Relaxed structures from a DFT study of cyclo[CH(SiI3)CHCHCHCH] adsorbed on Co/Si-terminated CoSi(100)

They can include metastable forms and reference structures, such as a clean host or a free molecule. Learned potentials proposed many of the starting structures, and made any amorphous part.

A slab (C5Co48H5I3Si49), relaxed in rev-vdW-DF2 with the first 48 atoms held:
110
Lattice="12.4992 0 0 -3.1248 9.3744 0 0 0 27.5" pbc="T T F"
Co 0 2.219 6
Co 6.25 2.219 6
Co 3.125 5.344 6
Co 9.374 5.344 6
Co 0 8.469 6
Co 6.25 8.469 6
Si 0.983 0 6.055
Si 7.232 0 6.055
Si 4.107 3.125 6.055
Si 10.357 3.125 6.055
Si 0.983 6.25 6.055
Si 7.232 6.25 6.055
Si 4.687 0.58 6.874
Si 10.937 0.58 6.874
Co 2.468 1.562 6.929
Co 8.718 1.562 6.929
Si 1.562 3.704 6.874
Si 7.812 3.704 6.874
Co -0.657 4.687 6.929
Co 5.593 4.687 6.929
Si -1.562 6.829 6.874
Si 4.687 6.829 6.874
Co 2.468 7.812 6.929
Co 8.718 7.812 6.929
Co 4.687 2.468 8.21
Co 10.937 2.468 8.21
Co 1.562 5.593 8.21
Co 7.812 5.593 8.21
Co -1.562 8.718 8.21
Co 4.687 8.718 8.21
Si 0.58 1.562 8.264
Si 6.829 1.562 8.264
Si 3.704 4.687 8.264
Si 9.954 4.687 8.264
Si 0.58 7.812 8.264
Si 6.829 7.812 8.264
Co 5.344 0 9.138
Co 11.594 0 9.138
Si 3.125 0.983 9.084
Si 9.374 0.983 9.084
Co 2.219 3.125 9.138
Co 8.469 3.125 9.138
Si 0 4.107 9.084
Si 6.25 4.107 9.084
Co -0.906 6.25 9.138
Co 5.344 6.25 9.138
Si 3.125 7.232 9.084
Si 9.374 7.232 9.084
Co 0.013 2.212 10.427
Co 6.268 2.217 10.431
Co 3.129 5.35 10.428
Co 9.395 5.334 10.421
Co 0.013 8.468 10.433
Co 6.265 8.464 10.428
Si 4.108 3.125 10.474
Si 10.366 3.122 10.49
Si 0.979 6.259 10.499
Si 7.24 6.255 10.472
Si -2.14 9.37 10.495
Si 4.114 9.369 10.489
Si 4.693 0.575 11.322
Si 10.956 0.559 11.298
Co 2.48 1.545 11.309
Co 8.732 1.543 11.332
Si 1.559 3.698 11.305
Si 7.855 3.689 11.292
Co -0.639 4.66 11.317
Co 5.591 4.691 11.314
Si -1.557 6.815 11.307
Si 4.703 6.815 11.313
Co 2.467 7.826 11.34
Co 8.738 7.778 11.309
Co 4.721 2.489 12.591
Co 10.976 2.473 12.609
Co 1.594 5.626 12.624
Co 7.851 5.603 12.572
Co -1.521 8.736 12.62
Co 4.729 8.685 12.612
Si 6.842 1.496 12.795
Si 3.695 4.659 12.772
Si 0.599 1.542 12.857
Si 9.965 4.643 12.855
Si 6.844 7.733 12.854
Si 0.596 7.804 12.873
Si 9.481 0.878 13.435
Co 2.199 3.08 13.427
Si 6.363 4.035 13.356
Co -0.932 6.192 13.414
Si 3.178 7.185 13.447
Co 8.453 9.297 13.407
Si 3.185 0.964 13.456
Co 8.445 3.002 13.501
Si 0.083 4.069 13.485
Si 9.462 7.174 13.471
Co 5.295 6.091 13.617
Co 2.216 9.317 13.568
H 4.919 3.055 15.025
C 5.86 5.042 15.382
H 6.921 5.178 15.608
C 4.966 6.153 15.66
C 5.158 3.76 15.871
H 5.34 7.139 15.952
I 8.657 2.949 16.093
I 5.622 0.213 16.179
C 3.759 5.594 16.272
C 3.851 4.248 16.407
H 2.887 6.185 16.557
H 3.062 3.581 16.753
Si 6.262 2.59 16.88
I 6.116 2.832 19.323

A slab (C5Co48H5I3Si49), relaxed in rev-vdW-DF2 with the first 48 atoms held:
110
Lattice="12.4992 0 0 -3.1248 9.3744 0 0 0 27.5" pbc="T T F"
Co 0 2.219 6
Co 6.25 2.219 6
Co 3.125 5.344 6
Co 9.374 5.344 6
Co 0 8.469 6
Co 6.25 8.469 6
Si 0.983 0 6.055
Si 7.232 0 6.055
Si 4.107 3.125 6.055
Si 10.357 3.125 6.055
Si 0.983 6.25 6.055
Si 7.232 6.25 6.055
Si 4.687 0.58 6.874
Si 10.937 0.58 6.874
Co 2.468 1.562 6.929
Co 8.718 1.562 6.929
Si 1.562 3.704 6.874
Si 7.812 3.704 6.874
Co -0.657 4.687 6.929
Co 5.593 4.687 6.929
Si -1.562 6.829 6.874
Si 4.687 6.829 6.874
Co 2.468 7.812 6.929
Co 8.718 7.812 6.929
Co 4.687 2.468 8.21
Co 10.937 2.468 8.21
Co 1.562 5.593 8.21
Co 7.812 5.593 8.21
Co -1.562 8.718 8.21
Co 4.687 8.718 8.21
Si 0.58 1.562 8.264
Si 6.829 1.562 8.264
Si 3.704 4.687 8.264
Si 9.954 4.687 8.264
Si 0.58 7.812 8.264
Si 6.829 7.812 8.264
Co 5.344 0 9.138
Co 11.594 0 9.138
Si 3.125 0.983 9.084
Si 9.374 0.983 9.084
Co 2.219 3.125 9.138
Co 8.469 3.125 9.138
Si 0 4.107 9.084
Si 6.25 4.107 9.084
Co -0.906 6.25 9.138
Co 5.344 6.25 9.138
Si 3.125 7.232 9.084
Si 9.374 7.232 9.084
Co 0.013 2.216 10.428
Co 6.266 2.215 10.429
Co 3.144 5.342 10.428
Co 9.385 5.333 10.425
Co 0.007 8.482 10.434
Co 6.273 8.463 10.421
Si 0.981 0.012 10.506
Si 7.242 0.008 10.473
Si 4.115 3.123 10.493
Si 10.358 3.114 10.494
Si 7.242 6.245 10.487
Si 0.981 6.251 10.468
Si 4.712 0.565 11.323
Si 10.947 0.569 11.308
Co 8.741 1.531 11.313
Si 1.576 3.691 11.318
Si 7.825 3.682 11.304
Co -0.652 4.665 11.296
Co 5.608 4.671 11.335
Si -1.568 6.825 11.299
Si 4.736 6.814 11.289
Co 2.466 7.807 11.299
Co 8.735 7.787 11.31
Co 2.462 1.582 11.366
Co 4.733 2.447 12.612
Co 10.986 2.49 12.629
Co 1.582 5.591 12.574
Co 7.85 5.601 12.606
Co -1.525 8.745 12.633
Co 4.733 8.724 12.572
Si 3.725 4.612 12.821
Si 9.964 4.665 12.843
Si 0.58 7.774 12.798
Si 0.609 1.549 12.892
Si 6.851 1.488 12.874
Si 6.848 7.777 12.85
Si 3.24 7.132 13.316
Co 8.454 3.051 13.415
Si 0.047 4.079 13.43
Co -0.93 6.195 13.402
Co 8.447 9.321 13.414
Si 3.213 0.918 13.453
Si 9.463 0.925 13.473
Si 6.353 4.018 13.453
Co 5.33 6.144 13.499
Si 9.454 7.191 13.472
Co 2.216 9.212 13.534
Co 2.233 3.053 13.63
H 2.001 5.828 14.91
C 2.784 3.874 15.495
H 3.857 3.718 15.617
C 1.823 2.854 15.739
C 2.134 5.207 15.843
H 2.065 1.827 16.01
I 5.538 6.377 16.081
C 0.59 3.495 16.203
I 2.257 8.813 16.156
C 0.761 4.842 16.306
H -0.332 2.956 16.428
H -0.007 5.572 16.563
Si 3.122 6.476 16.856
I 2.97 6.265 19.308

A slab (C5Co48H5I3Si49), relaxed in rev-vdW-DF2 with the first 48 atoms held:
110
Lattice="12.4992 0 0 -3.1248 9.3744 0 0 0 27.5" pbc="T T F"
Co 0 2.219 6
Co 6.25 2.219 6
Co 3.125 5.344 6
Co 9.374 5.344 6
Co 0 8.469 6
Co 6.25 8.469 6
Si 0.983 0 6.055
Si 7.232 0 6.055
Si 4.107 3.125 6.055
Si 10.357 3.125 6.055
Si 0.983 6.25 6.055
Si 7.232 6.25 6.055
Si 4.687 0.58 6.874
Si 10.937 0.58 6.874
Co 2.468 1.562 6.929
Co 8.718 1.562 6.929
Si 1.562 3.704 6.874
Si 7.812 3.704 6.874
Co -0.657 4.687 6.929
Co 5.593 4.687 6.929
Si -1.562 6.829 6.874
Si 4.687 6.829 6.874
Co 2.468 7.812 6.929
Co 8.718 7.812 6.929
Co 4.687 2.468 8.21
Co 10.937 2.468 8.21
Co 1.562 5.593 8.21
Co 7.812 5.593 8.21
Co -1.562 8.718 8.21
Co 4.687 8.718 8.21
Si 0.58 1.562 8.264
Si 6.829 1.562 8.264
Si 3.704 4.687 8.264
Si 9.954 4.687 8.264
Si 0.58 7.812 8.264
Si 6.829 7.812 8.264
Co 5.344 0 9.138
Co 11.594 0 9.138
Si 3.125 0.983 9.084
Si 9.374 0.983 9.084
Co 2.219 3.125 9.138
Co 8.469 3.125 9.138
Si 0 4.107 9.084
Si 6.25 4.107 9.084
Co -0.906 6.25 9.138
Co 5.344 6.25 9.138
Si 3.125 7.232 9.084
Si 9.374 7.232 9.084
Co 0.022 2.208 10.422
Co 6.255 2.213 10.427
Co 3.134 5.347 10.431
Co 9.391 5.349 10.43
Co 0.014 8.464 10.433
Co 6.27 8.466 10.419
Si 7.231 0 10.475
Si 4.102 3.122 10.488
Si 10.367 3.131 10.47
Si 7.241 6.247 10.486
Si 0.984 6.253 10.505
Si -2.133 9.371 10.494
Si 4.695 0.565 11.333
Si 10.973 0.565 11.288
Co 2.482 1.532 11.321
Co 8.714 1.569 11.289
Si 1.562 3.687 11.312
Si 7.822 3.698 11.316
Co -0.641 4.655 11.309
Co 5.6 4.668 11.297
Si -1.544 6.819 11.304
Si 4.695 6.817 11.297
Co 2.477 7.811 11.349
Co 8.732 7.813 11.346
Co 4.713 2.489 12.61
Co 10.985 2.453 12.573
Co 1.596 5.604 12.622
Co 7.848 5.59 12.612
Co -1.531 8.738 12.632
Co 4.744 8.743 12.581
Si 6.825 1.537 12.792
Si 6.849 7.75 12.772
Si 0.58 1.502 12.863
Si 9.98 4.622 12.854
Si 3.721 4.664 12.852
Si 0.606 7.793 12.879
Si 9.456 0.931 13.335
Co 2.186 3.06 13.427
Si 6.297 4.071 13.435
Co -0.923 6.187 13.406
Co 5.335 6.197 13.425
Si 3.205 0.948 13.478
Co 8.451 3.006 13.518
Si 0.074 4.057 13.478
Si 9.48 7.139 13.46
Si 3.236 7.169 13.465
Co 2.241 9.295 13.546
Co 8.387 9.235 13.638
H 5.449 8.922 15.01
C 10.611 0.326 15.472
H 10.81 1.378 15.694
C 8.502 8.709 15.705
C 6.14 9.078 15.887
H -2.97 8.97 15.97
I 8.5 3.192 16.099
I 5.706 0.234 16.168
C 7.846 7.519 16.247
C 6.509 7.71 16.367
H 8.369 6.593 16.495
H 5.773 6.964 16.67
Si 8.095 0.805 16.894
I 8.336 0.66 19.339

A slab (C5Co48H5I3Si49), relaxed in rev-vdW-DF2 with the first 48 atoms held:
110
Lattice="12.4992 0 0 -3.1248 9.3744 0 0 0 27.5" pbc="T T F"
Co 0 2.219 6
Co 6.25 2.219 6
Co 3.125 5.344 6
Co 9.374 5.344 6
Co 0 8.469 6
Co 6.25 8.469 6
Si 0.983 0 6.055
Si 7.232 0 6.055
Si 4.107 3.125 6.055
Si 10.357 3.125 6.055
Si 0.983 6.25 6.055
Si 7.232 6.25 6.055
Si 4.687 0.58 6.874
Si 10.937 0.58 6.874
Co 2.468 1.562 6.929
Co 8.718 1.562 6.929
Si 1.562 3.704 6.874
Si 7.812 3.704 6.874
Co -0.657 4.687 6.929
Co 5.593 4.687 6.929
Si -1.562 6.829 6.874
Si 4.687 6.829 6.874
Co 2.468 7.812 6.929
Co 8.718 7.812 6.929
Co 4.687 2.468 8.21
Co 10.937 2.468 8.21
Co 1.562 5.593 8.21
Co 7.812 5.593 8.21
Co -1.562 8.718 8.21
Co 4.687 8.718 8.21
Si 0.58 1.562 8.264
Si 6.829 1.562 8.264
Si 3.704 4.687 8.264
Si 9.954 4.687 8.264
Si 0.58 7.812 8.264
Si 6.829 7.812 8.264
Co 5.344 0 9.138
Co 11.594 0 9.138
Si 3.125 0.983 9.084
Si 9.374 0.983 9.084
Co 2.219 3.125 9.138
Co 8.469 3.125 9.138
Si 0 4.107 9.084
Si 6.25 4.107 9.084
Co -0.906 6.25 9.138
Co 5.344 6.25 9.138
Si 3.125 7.232 9.084
Si 9.374 7.232 9.084
Co 0.027 2.21 10.416
Co 6.262 2.215 10.432
Co 3.145 5.335 10.425
Co 9.378 5.347 10.431
Co 0.018 8.481 10.428
Co 6.262 8.466 10.43
Si 0.992 0.006 10.493
Si 4.112 3.125 10.5
Si 10.357 3.121 10.465
Si 7.23 6.245 10.498
Si 0.993 6.253 10.473
Si 4.109 9.373 10.495
Si 4.707 0.57 11.304
Si 10.963 0.562 11.299
Co 8.721 1.564 11.322
Si 1.6 3.686 11.313
Si 7.82 3.69 11.337
Co -0.656 4.67 11.254
Co 5.607 4.653 11.325
Si -1.551 6.826 11.287
Si 4.69 6.805 11.311
Co 2.487 7.78 11.313
Co 8.726 7.805 11.344
Co 2.476 1.566 11.362
Co 4.73 2.481 12.63
Co 10.986 2.47 12.564
Co 1.601 5.592 12.578
Co 7.842 5.597 12.623
Co -1.515 8.723 12.607
Co 4.726 8.73 12.616
Si 0.59 1.498 12.837
Si 9.971 4.643 12.815
Si 6.842 7.762 12.826
Si 6.856 1.548 12.868
Si 3.702 4.629 12.905
Si 0.616 7.774 12.86
Si 0.052 4.085 13.323
Si 9.458 0.904 13.388
Co -0.916 6.183 13.387
Co 5.317 6.183 13.427
Si 9.485 7.144 13.448
Co 2.225 9.308 13.406
Si 3.245 0.894 13.459
Co 8.505 3.014 13.548
Si 6.331 4.069 13.492
Si 3.216 7.171 13.473
Co 8.443 9.272 13.521
Co 2.159 2.99 13.636
H -0.695 3.018 15.026
C 1.354 2.429 15.546
H 1.535 1.366 15.712
C 2.345 3.434 15.73
C 0.01 3.038 15.913
H 3.4 3.231 15.924
I 8.305 9.07 16.114
I 8.968 3.075 16.191
C 1.679 4.646 16.193
C 0.339 4.445 16.305
H 2.189 5.592 16.377
H -0.412 5.194 16.56
Si 11.242 2.088 16.952
I 11.402 2.234 19.406

A slab (C5Co48H5I3Si49), relaxed in rev-vdW-DF2 with the first 48 atoms held:
110
Lattice="12.4992 0 0 -3.1248 9.3744 0 0 0 27.5" pbc="T T F"
Co 0 2.219 6
Co 6.25 2.219 6
Co 3.125 5.344 6
Co 9.374 5.344 6
Co 0 8.469 6
Co 6.25 8.469 6
Si 0.983 0 6.055
Si 7.232 0 6.055
Si 4.107 3.125 6.055
Si 10.357 3.125 6.055
Si 0.983 6.25 6.055
Si 7.232 6.25 6.055
Si 4.687 0.58 6.874
Si 10.937 0.58 6.874
Co 2.468 1.562 6.929
Co 8.718 1.562 6.929
Si 1.562 3.704 6.874
Si 7.812 3.704 6.874
Co -0.657 4.687 6.929
Co 5.593 4.687 6.929
Si -1.562 6.829 6.874
Si 4.687 6.829 6.874
Co 2.468 7.812 6.929
Co 8.718 7.812 6.929
Co 4.687 2.468 8.21
Co 10.937 2.468 8.21
Co 1.562 5.593 8.21
Co 7.812 5.593 8.21
Co -1.562 8.718 8.21
Co 4.687 8.718 8.21
Si 0.58 1.562 8.264
Si 6.829 1.562 8.264
Si 3.704 4.687 8.264
Si 9.954 4.687 8.264
Si 0.58 7.812 8.264
Si 6.829 7.812 8.264
Co 5.344 0 9.138
Co 11.594 0 9.138
Si 3.125 0.983 9.084
Si 9.374 0.983 9.084
Co 2.219 3.125 9.138
Co 8.469 3.125 9.138
Si 0 4.107 9.084
Si 6.25 4.107 9.084
Co -0.906 6.25 9.138
Co 5.344 6.25 9.138
Si 3.125 7.232 9.084
Si 9.374 7.232 9.084
Co 0.019 2.226 10.429
Co 6.266 2.204 10.411
Co 3.136 5.339 10.43
Co 9.379 5.34 10.423
Co 0.022 8.488 10.428
Co 6.273 8.465 10.414
Si 0.99 0.023 10.503
Si 4.099 3.111 10.503
Si 10.357 3.125 10.487
Si 7.233 6.247 10.493
Si 0.987 6.259 10.476
Si 4.118 9.371 10.48
Si 4.724 0.556 11.316
Si 10.946 0.574 11.298
Co 8.742 1.534 11.304
Si 1.57 3.704 11.349
Si 7.812 3.687 11.297
Co 5.599 4.64 11.305
Co -0.662 4.687 11.282
Si -1.568 6.835 11.293
Si 4.715 6.805 11.286
Co 2.486 7.795 11.328
Co 8.734 7.793 11.303
Co 2.468 1.577 11.42
Co 4.711 2.428 12.599
Co 10.981 2.504 12.609
Co 1.581 5.634 12.59
Co 7.846 5.606 12.606
Co -1.514 8.736 12.604
Co 4.762 8.717 12.574
Si 6.855 1.522 12.814
Si 0.608 1.586 12.837
Si 9.962 4.68 12.839
Si 0.608 7.788 12.84
Si 3.707 4.629 12.868
Si 6.873 7.791 12.87
Co 8.45 3.06 13.405
Si 6.335 4.043 13.449
Si -0.002 4.149 13.419
Co -0.95 6.23 13.417
Co 5.349 6.168 13.383
Si 3.264 7.114 13.42
Co 8.464 9.341 13.393
Si 9.476 0.942 13.468
Si 9.449 7.217 13.468
Co 2.313 9.235 13.489
Si 3.264 0.795 13.556
Co 2.088 3.212 13.716
H 4.746 2.356 14.981
C 2.871 1.245 15.4
C 1.57 1.995 15.376
H 0.614 1.478 15.486
C 3.142 3.631 15.616
C 3.912 2.351 15.727
C 1.757 3.368 15.725
H 3.599 4.606 15.79
H 2.886 0.362 16.064
H 0.991 4.067 16.058
I 2.854 9.138 16.066
Si 4.983 1.862 17.184
I 6.785 3.521 17.476
I 3.867 1.309 19.305
